Relaxed point defects in Nb8PdSi2Sb4 (I-42m)

Each is one defect in a periodic cell, named by the atoms that it adds and removes. Nearby atoms may have rearranged, and its site needn't be the most stable one. Unless it was free, the lattice is the bulk crystal's, which may come from another functional.

One interstitial H atom (HNb24Pd3Sb12Si6), relaxed in r2SCAN with the lattice free:
46
Lattice="0.0142 -10.5175 -0.0048 10.5175 -0.0142 0.0048 -5.2483 -5.2483 7.483" pbc="T T T"
Sb 3.715 -6.844 1.089
Sb 6.91 -3.648 1.107
Nb 7.512 -11.347 1.185
Nb 3.161 -9.659 1.224
H 1.318 -9.24 1.161
Nb 6.163 -8.328 1.238
Nb 0.899 -7.397 1.224
Nb 8.432 -6.077 1.24
Nb 2.23 -4.395 1.238
Nb -0.789 -3.046 1.185
Nb 4.482 -2.126 1.24
Sb 8.96 -8.883 1.327
Sb 1.675 -1.598 1.327
Si 5.342 -10.488 2.464
Pd 5.302 -5.257 2.466
Si 0.07 -5.216 2.464
Sb -1.529 -12.087 3.577
Nb 6.181 -12.646 3.655
Nb 3.171 -11.331 3.734
Nb 7.499 -9.652 3.738
Sb 1.676 -8.882 3.72
Nb 4.483 -8.321 3.688
Nb -0.773 -7.388 3.734
Nb 2.237 -6.075 3.688
Nb -2.088 -4.377 3.655
Nb 0.907 -3.059 3.738
Sb 6.931 -6.836 3.83
Sb 3.722 -3.627 3.83
Pd 0.033 -10.525 4.98
Si 5.336 -10.489 4.959
Si 0.069 -5.222 4.959
Sb -3.594 -14.152 5.971
Sb 3.735 -6.824 6.09
Nb -0.781 -13.575 6.179
Nb 4.502 -12.658 6.223
Nb -3.017 -11.339 6.179
Nb 3.181 -9.634 6.204
Nb -4.342 -8.312 6.23
Nb 0.924 -7.377 6.204
Nb -2.1 -6.057 6.223
Nb 2.232 -4.382 6.235
Sb 1.682 -12.088 6.321
Sb -1.53 -8.876 6.321
Pd -5.171 -15.729 7.44
Si 0.08 -15.735 7.452
Si -5.177 -10.478 7.452
